Relaxed structures from a DFT study of interstitial H in amorphous Ga-Zn oxide (Ga:Zn = 2:1)

They can include metastable forms and reference structures, such as a clean host or a free molecule. Learned potentials proposed many of the starting structures, and made any amorphous part.

A periodic cell (Ga48HO96Zn24, charge -1), relaxed in r2SCAN:
169
Lattice="12.9038 0 0 0 12.9038 0 0 0 12.9038" pbc="T T T"
O 6.626 6.352 0.049
Zn 10.266 8.866 0.036
O 8.977 0.117 0.247
Ga 5.561 2.641 0.18
O 10.832 2.555 0.257
Ga 9.051 3.163 0.343
O 9.224 4.995 0.317
Ga 12.196 10.84 0.258
O 5.802 0.685 0.415
O 0.768 3.55 0.479
Ga 4.781 9.386 0.558
O 4.276 11.131 0.592
O 3.786 2.934 0.755
O 1.886 0.686 1.075
O 11.525 12.429 1.097
O 11.842 5.85 1.165
O 9.203 10.266 1.174
O 6.447 8.95 1.312
O 11.796 9.394 1.337
Ga 9.741 11.961 1.555
Ga 5.255 12.264 1.639
Ga 7.022 7.159 1.698
O 8.85 7.244 1.744
Ga 1.975 7.885 1.712
Ga 10.117 5.918 1.776
O 3.758 8.444 1.778
Zn 0.016 0.616 2.006
O 5.957 3.224 1.964
Zn 0.436 4.811 1.968
O 1.918 6.103 1.974
O 8.903 2.524 2.087
Ga 7.711 9.991 2.114
O 6.869 11.675 2.369
Ga 4.12 3.429 2.469
Zn 10.67 2.926 2.648
Ga 2.609 0.586 2.788
O 12.285 2.154 3.047
Ga 7.418 2.961 3.044
O 1.077 8.754 3.068
Ga 12.169 9.138 3.077
O 4.133 12.494 3.09
O 10.252 4.772 3.201
O 6.003 6.938 3.181
O 9.426 12.25 3.329
Ga 4.627 8.12 3.396
O 3.139 2.22 3.519
O 1.067 12.74 3.453
O 4.065 4.771 3.641
O 11.062 7.793 3.753
O 8.103 9.358 3.832
Ga 7.693 12.604 3.807
O 0.581 4.639 3.943
Zn 2.363 5.71 3.932
O 7.085 1.395 3.998
O 7.538 4.515 3.968
O 5.136 9.765 4.063
O 11.983 10.649 4.152
Zn 5.778 5.297 4.353
O 3.247 7.489 4.404
Ga 0.157 2.928 4.538
Ga 9.482 8.24 4.611
Zn 3.839 11.211 4.604
Zn 12.237 6.278 4.683
Ga 9.227 5.07 4.76
Zn 10.261 11.158 4.812
Ga 0.484 11.696 4.84
Ga 1.817 8.696 4.934
Ga 6.705 9.89 5.007
O 1.977 10.597 4.955
O 8.53 6.775 5.074
O 7.192 11.633 5.307
Ga 3.052 2.376 5.423
O 0.82 7.189 5.392
O 1.331 1.793 5.457
Zn 6.153 1.751 5.622
O 10.896 5.498 5.746
O 4.299 1.189 5.976
O 9.824 9.451 5.994
O 12.071 2.789 6.096
O 9.149 3.647 6.098
O 5.254 6.139 6.124
O 9.617 12.375 6.12
O 6.205 3.531 6.249
O 3.004 4.004 6.245
Zn 7.051 6.871 6.293
O 12.581 12.564 6.288
O 6.627 8.77 6.444
Zn 3.657 7.1 6.481
O 4.459 11.314 6.504
O 2.724 8.774 6.674
Ga 10.882 3.981 6.774
Ga 0.288 1.356 7.01
Ga 7.974 12.281 7.036
Zn 4.806 4.464 7.112
O 6.67 0.672 7.183
Ga 7.704 3.834 7.216
Ga 4.911 0.029 7.307
O 12.6 8.976 7.259
Zn 0.769 7.364 7.42
Ga 10.864 12.602 7.437
Ga 10.843 9.332 7.509
Ga 3.347 10.232 7.524
O 7.558 5.633 7.718
O 2.391 6.372 7.745
Ga 2.296 4.591 7.892
O 11.605 1.227 8.139
Ga 6.381 9.351 8.141
O 7.098 11.04 8.213
O 2.039 11.208 8.308
O 1.547 1.26 8.367
Zn 0.37 10.398 8.373
O 11.253 11.021 8.357
O 9.086 0.025 8.515
O 0.733 3.995 8.592
O 10.814 4.255 8.574
O 7.883 3.059 8.842
O 3.886 4.084 8.79
O 4.636 9.449 8.756
O 4.418 0.055 9.037
O 12.615 6.71 9.057
O 10.333 8.505 9.146
O 7.317 8.137 9.239
Ga 8.407 1.431 9.445
Ga 12.305 4.963 9.404
Ga 7.127 6.227 9.364
Zn 2.457 12.733 9.395
Zn 1.484 2.522 9.787
Ga 11.418 1.47 9.917
Zn 9.369 4.052 9.858
Ga 7.285 11.531 10.023
Ga 11.927 8.065 10.098
O 0.395 9.31 10.086
O 5.56 5.908 10.201
Ga 8.803 8.768 10.215
Zn 10.606 11.209 10.27
O 8.782 10.572 10.376
Zn 4.584 1.222 10.492
O 9.779 2.209 10.489
O 8.455 5.605 10.484
O 7.294 0.418 10.593
Ga 4.128 4.278 10.623
Ga 4.565 9.931 10.561
O 12.761 2.244 10.868
O 11.348 12.837 10.87
O 2.958 10.612 10.993
O 2.394 3.574 11.101
O 5.995 10.864 11.062
O 2.815 0.682 11.243
O 5.189 2.845 11.241
O 11.741 4.794 11.201
Ga 1.443 9.743 11.493
Ga 5.151 6.695 11.815
O 11.483 7.548 11.78
O 4.722 8.492 11.84
O 11.136 10.25 11.83
O 8.776 8.032 11.883
O 3.784 5.534 12.029
Ga 12.258 3.337 12.238
Ga 8.376 6.272 12.186
Zn 1.874 5.158 12.264
Ga 12.554 6.198 12.342
H 1.561 7.439 12.34
Ga 7.439 0.704 12.426
Zn 10.724 0.704 12.452
O 7.507 2.571 12.502
Zn 2.663 12.147 12.57
Zn 2.272 2.2 12.651
O 1.02 11.046 12.717
O 1.712 8.323 12.758

A periodic cell (Ga48HO96Zn24, charge -1), relaxed in HSE06:
169
Lattice="12.9038 0 0 0 12.9038 0 0 0 12.9038" pbc="T T T"
O 6.626 6.363 0.039
Zn 10.266 8.879 0.032
Ga 5.563 2.625 0.181
O 10.821 2.558 0.242
O 8.975 0.117 0.26
Ga 9.045 3.159 0.347
O 9.209 4.987 0.311
Ga 12.197 10.846 0.267
O 5.811 0.674 0.417
O 0.752 3.543 0.473
Ga 4.783 9.387 0.556
O 4.289 11.13 0.589
O 3.794 2.919 0.759
O 1.881 0.682 1.088
O 11.523 12.432 1.102
O 11.822 5.845 1.158
O 9.191 10.272 1.179
O 6.446 8.957 1.315
O 11.787 9.416 1.351
Ga 9.742 11.958 1.557
Ga 5.257 12.259 1.64
Ga 7.017 7.168 1.685
O 8.84 7.229 1.733
Ga 1.973 7.896 1.711
Ga 10.099 5.903 1.765
O 3.752 8.46 1.778
Zn 0.012 0.622 2.026
O 5.957 3.198 1.968
Zn 0.431 4.822 1.952
O 1.912 6.115 1.956
O 8.897 2.528 2.088
Ga 7.708 9.993 2.123
O 6.862 11.671 2.382
Ga 4.127 3.399 2.471
Zn 10.655 2.926 2.667
Ga 2.608 0.576 2.792
O 12.272 2.16 3.064
Ga 7.415 2.952 3.05
O 1.07 8.748 3.065
Ga 12.168 9.146 3.082
O 4.126 12.48 3.081
O 10.229 4.772 3.195
O 5.987 6.939 3.153
O 9.419 12.241 3.327
Ga 4.62 8.121 3.389
O 3.151 2.201 3.526
O 1.068 12.75 3.469
O 4.065 4.752 3.623
O 11.06 7.809 3.758
O 8.102 9.351 3.835
Ga 7.693 12.597 3.814
O 0.582 4.644 3.931
Zn 2.374 5.703 3.889
O 7.095 1.389 4.005
O 7.529 4.501 3.976
O 5.138 9.749 4.078
O 11.985 10.654 4.157
Zn 5.771 5.308 4.33
O 3.238 7.482 4.387
Ga 0.153 2.943 4.541
Ga 9.484 8.238 4.62
Zn 3.838 11.198 4.606
Zn 12.237 6.295 4.682
Ga 9.218 5.073 4.757
Zn 10.26 11.16 4.815
Ga 0.483 11.695 4.842
Ga 1.818 8.695 4.933
O 1.969 10.592 4.944
Ga 6.71 9.882 5.011
O 8.528 6.775 5.073
O 7.205 11.619 5.307
Ga 3.05 2.372 5.428
O 0.803 7.218 5.403
O 1.325 1.816 5.459
Zn 6.158 1.746 5.629
O 10.895 5.497 5.729
O 4.3 1.194 5.978
O 9.837 9.444 5.998
O 12.074 2.805 6.1
O 9.151 3.662 6.101
O 5.261 6.136 6.106
O 9.619 12.371 6.127
O 6.214 3.515 6.273
O 3.012 3.992 6.26
Zn 7.054 6.872 6.304
O 12.584 12.57 6.286
Zn 3.659 7.099 6.466
O 6.636 8.773 6.453
O 4.451 11.323 6.509
O 2.753 8.786 6.652
Ga 10.881 3.995 6.767
Ga 0.28 1.36 7.002
Ga 7.978 12.276 7.04
Zn 4.811 4.462 7.104
O 6.668 0.653 7.176
Ga 7.71 3.837 7.22
Ga 4.908 0.034 7.303
O 12.602 8.983 7.278
Zn 0.77 7.365 7.422
Ga 10.863 12.605 7.439
Ga 10.851 9.338 7.514
Ga 3.357 10.23 7.527
O 7.551 5.629 7.725
O 2.398 6.377 7.732
Ga 2.309 4.602 7.897
O 11.601 1.226 8.136
Ga 6.392 9.353 8.148
O 7.113 11.034 8.22
O 2.051 11.193 8.322
O 1.527 1.271 8.364
Zn 0.374 10.398 8.39
O 11.254 11.028 8.356
O 9.085 0.03 8.511
O 0.749 4.021 8.605
O 10.822 4.278 8.562
O 7.897 3.05 8.834
O 3.891 4.106 8.797
O 4.648 9.45 8.756
O 4.408 0.086 9.024
O 12.618 6.715 9.059
O 10.341 8.512 9.147
O 7.332 8.137 9.234
Ga 8.413 1.428 9.449
Ga 12.308 4.973 9.403
Ga 7.137 6.232 9.368
Zn 2.455 12.752 9.366
Zn 1.462 2.536 9.787
Zn 9.374 4.053 9.84
Ga 11.414 1.467 9.913
Ga 7.296 11.524 10.027
Ga 11.933 8.067 10.094
O 0.391 9.314 10.099
O 5.572 5.922 10.197
Ga 8.812 8.765 10.214
Zn 10.609 11.209 10.274
O 8.787 10.564 10.377
Zn 4.56 1.222 10.505
O 9.783 2.212 10.477
O 8.455 5.601 10.485
O 7.319 0.405 10.601
Ga 4.129 4.27 10.626
Ga 4.568 9.92 10.562
O 12.746 2.248 10.865
O 11.338 12.844 10.869
O 2.965 10.585 11.01
O 5.996 10.856 11.044
O 2.404 3.56 11.104
O 2.804 0.671 11.245
O 5.191 2.842 11.247
O 11.745 4.799 11.195
Ga 1.444 9.737 11.498
Ga 5.154 6.694 11.804
O 11.493 7.559 11.775
O 4.73 8.489 11.845
O 11.137 10.265 11.842
O 8.788 8.021 11.874
O 3.79 5.535 12.011
Ga 12.247 3.341 12.232
Ga 8.373 6.269 12.182
Zn 1.88 5.147 12.256
Ga 12.544 6.202 12.342
H 1.558 7.441 12.345
Ga 7.444 0.699 12.43
Zn 10.719 0.7 12.457
O 7.507 2.56 12.51
Zn 2.656 12.137 12.567
Zn 2.268 2.193 12.66
O 1.017 11.037 12.716
O 1.703 8.32 12.76

A periodic cell (Ga48HO96Zn24, charge -1), relaxed in r2SCAN:
169
Lattice="12.9038 0 0 0 12.9038 0 0 0 12.9038" pbc="T T T"
Zn 2.474 4.634 0.019
O 6.594 6.262 0.008
Zn 10.091 8.799 0.041
O 9.046 0.141 0.187
Ga 5.595 2.671 0.157
O 10.9 2.706 0.182
O 9.336 5.136 0.23
Ga 9.117 3.305 0.294
O 5.824 0.697 0.399
O 0.967 3.335 0.497
Ga 4.739 9.312 0.501
O 4.282 11.068 0.586
O 3.786 3.053 0.723
Ga 12.282 10.732 0.834
O 11.968 5.218 0.911
O 1.891 0.567 1.094
O 11.332 7.679 1.15
O 9.277 10.276 1.223
O 11.551 12.532 1.163
O 6.39 8.934 1.295
Ga 1.874 7.605 1.54
O 2.037 5.793 1.589
O 3.626 8.334 1.636
Ga 9.751 12.026 1.557
Ga 5.253 12.239 1.594
Ga 10.277 6.196 1.69
Ga 6.935 7.115 1.656
O 8.719 7.278 1.701
O 5.978 3.178 1.967
Zn 0.019 0.769 2.053
O 9.006 2.682 2.055
Zn 0.551 4.58 2.065
Ga 7.712 9.946 2.055
O 6.871 11.654 2.319
Zn 10.775 3.256 2.519
Ga 4.166 3.389 2.492
Ga 12.065 9.161 2.713
Ga 2.599 0.54 2.805
O 0.916 8.425 2.908
O 12.332 2.371 3.021
Ga 7.493 2.988 3.014
O 5.896 6.895 3.119
O 4.141 12.473 3.069
O 10.374 5.067 3.165
Ga 4.493 8.047 3.293
O 9.394 12.295 3.322
O 3.114 2.209 3.489
O 1.014 12.876 3.54
O 4.132 4.712 3.68
O 11.018 7.968 3.771
O 8.032 9.39 3.804
Ga 7.651 12.6 3.781
O 7.624 4.552 3.927
O 7.119 1.426 3.972
O 0.687 4.68 4.011
O 5.022 9.692 3.996
O 11.942 10.627 4.126
Zn 5.849 5.291 4.35
O 3.137 7.395 4.325
Zn 2.463 5.487 4.383
Zn 3.749 11.135 4.54
Ga 0.131 3.009 4.614
Zn 12.131 6.48 4.631
Ga 9.443 8.357 4.609
Ga 9.29 5.176 4.729
O 1.873 10.539 4.693
Ga 1.714 8.652 4.762
Zn 10.276 11.233 4.798
Ga 0.392 11.687 4.799
Ga 6.603 9.904 4.921
O 8.534 6.854 5.057
O 7.101 11.644 5.273
Ga 3.026 2.466 5.382
O 0.738 7.241 5.429
O 1.315 1.893 5.54
Zn 6.167 1.806 5.588
O 10.921 5.585 5.767
O 4.296 1.354 5.996
O 9.748 9.568 6
O 12.028 2.864 6.144
O 6.209 3.624 6.145
O 9.202 3.751 6.105
O 2.952 4.186 6.1
O 5.247 6.213 6.092
O 9.563 12.417 6.127
Zn 7.05 6.948 6.25
O 12.522 12.603 6.286
O 6.534 8.824 6.391
Zn 3.712 7.266 6.462
O 2.7 8.875 6.516
O 4.302 11.41 6.452
Ga 10.909 4.119 6.864
Ga 0.208 1.392 7.033
Ga 7.917 12.29 7.014
O 6.624 0.694 7.145
Ga 7.706 3.915 7.132
Zn 4.832 4.551 7.069
Ga 4.841 0.1 7.26
Zn 0.766 7.437 7.37
O 12.543 9.054 7.431
Ga 10.782 9.469 7.49
Ga 3.26 10.273 7.495
Ga 10.799 12.673 7.456
O 7.593 5.705 7.655
O 2.455 6.501 7.724
Ga 2.323 4.724 7.831
Ga 6.312 9.396 8.092
O 11.501 1.309 8.156
O 7.075 11.057 8.214
O 1.389 1.226 8.449
O 11.171 11.123 8.444
O 1.998 11.151 8.45
O 9 0.047 8.545
O 0.801 4.051 8.5
Zn 0.273 10.467 8.583
O 3.88 4.076 8.679
O 10.886 4.323 8.702
O 4.557 9.438 8.682
O 7.808 3.108 8.755
O 12.598 6.682 8.864
O 4.351 0.107 8.984
O 10.189 8.558 9.034
O 7.27 8.218 9.189
Ga 7.156 6.308 9.296
Ga 8.28 1.477 9.411
Zn 2.416 12.775 9.394
Ga 12.47 4.969 9.522
Zn 1.358 2.588 9.766
Zn 9.269 4.101 9.77
Ga 11.799 7.962 9.844
Ga 11.304 1.68 9.931
Ga 7.197 11.552 10.029
O 5.587 5.912 10.058
Ga 8.746 8.839 10.182
O 0.043 9.396 10.301
Zn 10.441 11.497 10.336
O 8.474 5.698 10.437
O 9.612 2.275 10.479
Ga 4.106 4.111 10.519
Ga 4.467 9.786 10.518
O 8.741 10.655 10.48
O 7.201 0.447 10.608
Zn 4.63 1.042 10.601
O 12.498 2.8 10.714
O 11.405 0.108 10.883
O 5.817 10.883 10.945
O 2.507 3.277 11.084
O 5.238 2.755 11.21
O 2.834 10.177 11.163
O 2.872 0.404 11.309
O 12.709 5.287 11.347
O 11.149 7.522 11.469
H 11.828 9.971 11.498
Ga 5.188 6.597 11.701
Ga 1.282 9.389 11.678
O 3.819 5.432 11.839
O 4.791 8.392 11.796
O 8.555 8.148 11.858
O 11.172 10.365 12.12
Ga 8.357 6.345 12.16
Ga 7.496 0.775 12.433
Ga 12.367 3.753 12.395
Zn 10.877 0.826 12.546
O 7.544 2.637 12.542
Zn 2.309 1.933 12.598
Ga 12.34 6.735 12.629
Zn 2.602 11.863 12.586
O 1.057 7.838 12.736
O 0.976 10.797 12.857

A periodic cell (Ga48HO96Zn24, charge -1), relaxed in HSE06:
169
Lattice="12.9038 0 0 0 12.9038 0 0 0 12.9038" pbc="T T T"
Zn 2.499 4.642 0.041
Zn 10.079 8.793 0.054
O 9.038 0.144 0.209
Ga 5.602 2.661 0.157
O 10.895 2.705 0.178
O 9.321 5.129 0.23
Ga 9.116 3.3 0.303
O 5.829 0.692 0.398
O 0.978 3.356 0.487
Ga 4.729 9.317 0.498
O 4.287 11.072 0.577
O 3.799 3.054 0.728
Ga 12.272 10.728 0.823
O 11.965 5.204 0.898
O 1.88 0.573 1.106
O 11.307 7.648 1.126
O 9.26 10.281 1.227
O 11.543 12.522 1.167
O 6.381 8.947 1.289
Ga 1.858 7.624 1.537
O 2.04 5.818 1.598
Ga 6.923 7.129 1.635
O 3.61 8.356 1.637
Ga 9.746 12.021 1.562
Ga 5.251 12.239 1.59
Ga 10.255 6.187 1.674
O 8.7 7.27 1.697
O 5.986 3.149 1.97
Zn 0.008 0.756 2.075
O 9.004 2.688 2.06
Zn 0.553 4.6 2.053
Ga 7.699 9.954 2.058
O 6.862 11.656 2.327
Zn 10.772 3.262 2.527
Ga 4.184 3.359 2.497
Ga 12.074 9.209 2.746
Ga 2.597 0.535 2.804
O 0.917 8.45 2.91
O 12.311 2.355 3.04
Ga 7.496 2.979 3.023
O 5.875 6.902 3.085
O 4.132 12.463 3.055
O 10.354 5.073 3.153
Ga 4.481 8.052 3.284
O 9.384 12.283 3.322
O 3.133 2.19 3.496
O 1.023 12.873 3.549
O 4.146 4.693 3.664
O 11.003 8.009 3.761
O 8.015 9.386 3.801
Ga 7.648 12.595 3.787
O 7.62 4.541 3.937
O 7.129 1.419 3.981
O 0.723 4.645 3.992
O 5.017 9.68 4.011
O 11.953 10.647 4.14
Zn 5.851 5.311 4.322
Zn 2.48 5.469 4.335
O 3.132 7.39 4.318
Zn 3.753 11.136 4.546
Ga 0.139 3.003 4.611
Ga 9.425 8.366 4.603
Ga 9.285 5.18 4.722
Zn 12.093 6.563 4.662
O 1.875 10.544 4.709
Ga 1.724 8.66 4.762
Zn 10.278 11.246 4.803
Ga 0.403 11.698 4.815
Ga 6.597 9.898 4.928
O 8.537 6.857 5.057
O 7.108 11.632 5.274
Ga 3.025 2.455 5.386
O 0.721 7.284 5.43
O 1.316 1.891 5.54
Zn 6.171 1.795 5.598
O 10.921 5.583 5.749
O 4.296 1.349 5.996
O 9.761 9.567 5.992
O 12.045 2.876 6.15
O 9.211 3.767 6.105
O 2.966 4.169 6.105
O 5.263 6.211 6.069
O 9.56 12.42 6.134
O 6.226 3.601 6.169
Zn 7.061 6.951 6.268
O 12.524 12.607 6.29
Zn 3.717 7.256 6.444
O 6.543 8.829 6.403
O 2.72 8.877 6.507
O 4.298 11.416 6.462
Ga 10.916 4.126 6.852
Ga 0.205 1.392 7.031
Zn 4.838 4.544 7.047
Ga 7.916 12.285 7.02
O 6.617 0.672 7.145
Ga 7.719 3.911 7.136
Ga 4.834 0.105 7.266
Zn 0.785 7.453 7.369
O 12.535 9.058 7.454
Ga 10.78 9.48 7.489
Ga 3.268 10.269 7.496
Ga 10.784 12.685 7.466
O 7.587 5.696 7.664
O 2.463 6.497 7.702
Ga 2.34 4.724 7.829
Ga 6.321 9.398 8.103
O 11.503 1.309 8.162
O 7.09 11.05 8.224
O 1.377 1.234 8.447
O 11.167 11.13 8.437
O 9.005 0.052 8.537
O 0.82 4.075 8.519
O 2.005 11.137 8.452
Zn 0.271 10.475 8.588
O 7.84 3.094 8.746
O 3.894 4.099 8.682
O 10.903 4.349 8.686
O 4.565 9.441 8.684
O 12.617 6.704 8.864
O 4.334 0.141 8.981
O 10.189 8.566 9.026
O 7.282 8.213 9.184
Ga 7.162 6.305 9.302
Ga 8.302 1.473 9.422
Zn 2.404 12.779 9.374
Ga 12.477 4.999 9.507
Zn 1.348 2.601 9.768
Zn 9.29 4.099 9.753
Ga 11.804 7.981 9.828
Ga 11.318 1.665 9.94
Ga 7.205 11.543 10.039
O 5.594 5.928 10.058
Ga 8.752 8.83 10.181
O 0.037 9.41 10.31
Zn 10.448 11.478 10.335
O 8.469 5.683 10.438
O 9.633 2.278 10.472
Ga 4.108 4.111 10.519
Ga 4.463 9.778 10.519
O 8.743 10.64 10.481
O 7.243 0.43 10.616
Zn 4.568 1.074 10.605
O 12.513 2.759 10.742
O 11.386 0.098 10.891
O 5.818 10.868 10.928
O 2.533 3.251 11.074
O 5.245 2.759 11.215
O 2.833 10.151 11.172
O 2.84 0.396 11.309
O 12.675 5.274 11.333
O 11.159 7.527 11.443
H 11.825 9.951 11.505
Ga 5.182 6.601 11.693
Ga 1.274 9.381 11.682
O 3.817 5.435 11.827
O 8.565 8.13 11.849
O 4.788 8.391 11.801
O 11.173 10.349 12.123
Ga 8.349 6.334 12.153
Ga 7.497 0.772 12.436
Ga 12.367 3.747 12.393
O 7.549 2.628 12.549
Zn 10.863 0.821 12.552
Zn 2.296 1.937 12.606
Ga 12.316 6.727 12.617
Zn 2.59 11.857 12.585
O 1.04 7.833 12.735
O 6.588 6.272 12.899
O 0.972 10.781 12.865

A periodic cell (Ga48O96Zn24), relaxed in r2SCAN:
168
Lattice="12.9038 0 0 0 12.9038 0 0 0 12.9038" pbc="T T T"
Zn 2.444 4.73 0.12
O 6.719 6.298 0.062
O 8.921 0.15 0.185
Ga 5.523 2.705 0.17
O 10.82 2.76 0.262
Ga 12.31 7.557 0.261
O 5.752 0.742 0.405
Ga 9.019 3.345 0.413
O 0.677 3.904 0.413
O 9.306 5.154 0.424
Ga 4.818 9.368 0.473
O 4.304 11.105 0.597
O 3.695 3.124 0.743
O 11.483 12.564 0.934
O 1.842 0.741 1.021
O 11.646 9.023 1.19
O 9.188 10.4 1.245
O 6.453 8.978 1.309
O 11.899 6.2 1.435
Ga 9.759 12.1 1.536
Ga 5.235 12.287 1.631
Ga 7.026 7.181 1.681
Ga 2.008 7.744 1.652
O 3.74 8.41 1.657
O 2.054 5.921 1.832
O 8.826 7.391 1.848
Zn 12.886 0.651 1.902
Ga 10.122 6.109 1.93
O 5.915 3.176 1.964
Zn 0.319 4.878 2.036
O 8.889 2.543 2.084
Ga 7.685 10.033 2.141
O 6.84 11.714 2.382
Ga 4.118 3.398 2.515
Zn 10.686 2.974 2.583
Ga 2.547 0.582 2.736
O 12.318 2.213 2.957
Ga 7.399 2.951 3.045
O 0.995 8.576 2.976
Ga 12.096 9.053 2.957
O 4.067 12.492 3.048
O 5.958 6.939 3.126
O 10.222 4.786 3.187
Ga 4.589 8.126 3.317
O 9.429 12.341 3.318
O 0.989 12.764 3.382
O 3.098 2.202 3.493
O 4.08 4.73 3.692
O 10.994 7.754 3.76
Ga 7.683 12.624 3.819
O 8.084 9.409 3.853
O 7.064 1.407 4.007
O 7.494 4.512 3.95
O 0.598 4.628 3.963
Zn 2.371 5.624 3.978
O 5.094 9.757 4.022
O 11.913 10.611 3.973
Zn 5.779 5.35 4.345
O 3.2 7.453 4.291
Ga 0.185 2.88 4.495
Zn 3.775 11.186 4.544
Ga 9.423 8.239 4.612
Zn 12.186 6.293 4.705
Ga 0.415 11.645 4.708
Ga 9.184 5.045 4.751
Ga 1.776 8.653 4.848
O 1.906 10.547 4.798
Zn 10.219 11.129 4.75
Ga 6.648 9.904 4.997
O 8.492 6.757 5.059
O 7.179 11.636 5.31
O 1.366 1.767 5.44
Ga 3.084 2.368 5.408
O 0.803 7.159 5.369
Zn 6.243 1.812 5.674
O 10.868 5.436 5.712
O 4.372 1.222 5.934
O 12.055 2.668 6.024
O 9.114 3.574 6.03
O 9.833 9.445 5.981
O 5.25 6.139 6.127
O 9.629 12.335 6.116
O 3.013 4.006 6.218
O 12.581 12.516 6.209
Zn 7.053 6.85 6.325
O 6.269 3.534 6.398
Zn 3.664 7.122 6.447
O 6.612 8.757 6.412
O 4.403 11.323 6.446
O 2.742 8.795 6.556
Ga 10.86 3.874 6.665
Ga 0.306 1.308 6.96
Ga 8.002 12.236 7.049
Zn 4.817 4.465 7.125
Ga 4.96 0.018 7.228
O 6.733 0.658 7.195
O 12.621 8.988 7.231
Ga 7.803 3.827 7.307
Zn 0.743 7.344 7.376
Ga 10.938 12.537 7.367
Ga 10.86 9.306 7.489
Ga 3.346 10.208 7.489
O 7.653 5.637 7.723
O 2.387 6.395 7.702
Ga 2.292 4.614 7.849
Ga 6.379 9.31 8.115
O 11.678 1.112 8.178
O 7.05 11.02 8.199
O 1.528 1.248 8.358
O 10.8 4.126 8.438
O 11.272 10.992 8.356
O 2.083 11.093 8.449
Zn 0.402 10.28 8.485
O 0.753 3.98 8.568
O 9.13 12.826 8.571
O 4.618 9.363 8.696
O 3.848 4.09 8.779
O 4.445 0.072 8.943
O 8.074 3.058 8.928
O 12.52 6.667 8.913
O 10.286 8.511 9.123
O 7.302 8.106 9.222
Ga 12.241 4.923 9.269
Zn 2.512 12.763 9.294
Ga 8.475 1.381 9.443
Ga 7.221 6.17 9.384
Zn 1.482 2.555 9.758
Ga 11.605 1.367 9.957
Zn 9.626 4.024 10.01
Ga 7.125 11.549 10.014
Ga 11.851 7.922 10.07
O 0.325 9.161 10.139
Zn 10.387 11.263 10.111
O 5.647 5.807 10.18
Ga 8.76 8.787 10.181
O 8.616 10.588 10.428
Zn 4.729 1.081 10.498
O 9.903 1.989 10.545
O 8.56 5.596 10.511
Ga 4.526 9.741 10.511
O 7.234 0.456 10.58
Ga 4.104 4.204 10.598
O 11.47 4.619 10.918
O 12.847 2.172 11.008
O 5.738 10.977 10.973
O 11.451 12.724 11.013
O 2.951 0.453 11.21
O 5.184 2.78 11.243
O 2.461 3.393 11.15
O 2.944 10.142 11.257
Ga 1.307 9.465 11.635
O 11.318 7.373 11.697
O 11.034 10.241 11.675
Ga 5.276 6.589 11.793
O 4.936 8.397 11.805
O 8.684 8.122 11.882
O 3.843 5.499 11.973
Ga 12.244 3.543 12.149
Ga 8.491 6.329 12.177
Zn 10.486 1.015 12.332
Ga 7.393 0.809 12.417
Ga 12.098 11.502 12.379
Zn 2.748 11.864 12.416
Zn 2.366 1.944 12.482
O 7.517 2.676 12.52
O 0.916 11.045 12.555
O 1.206 8.024 12.866
Zn 10.01 9.156 12.901
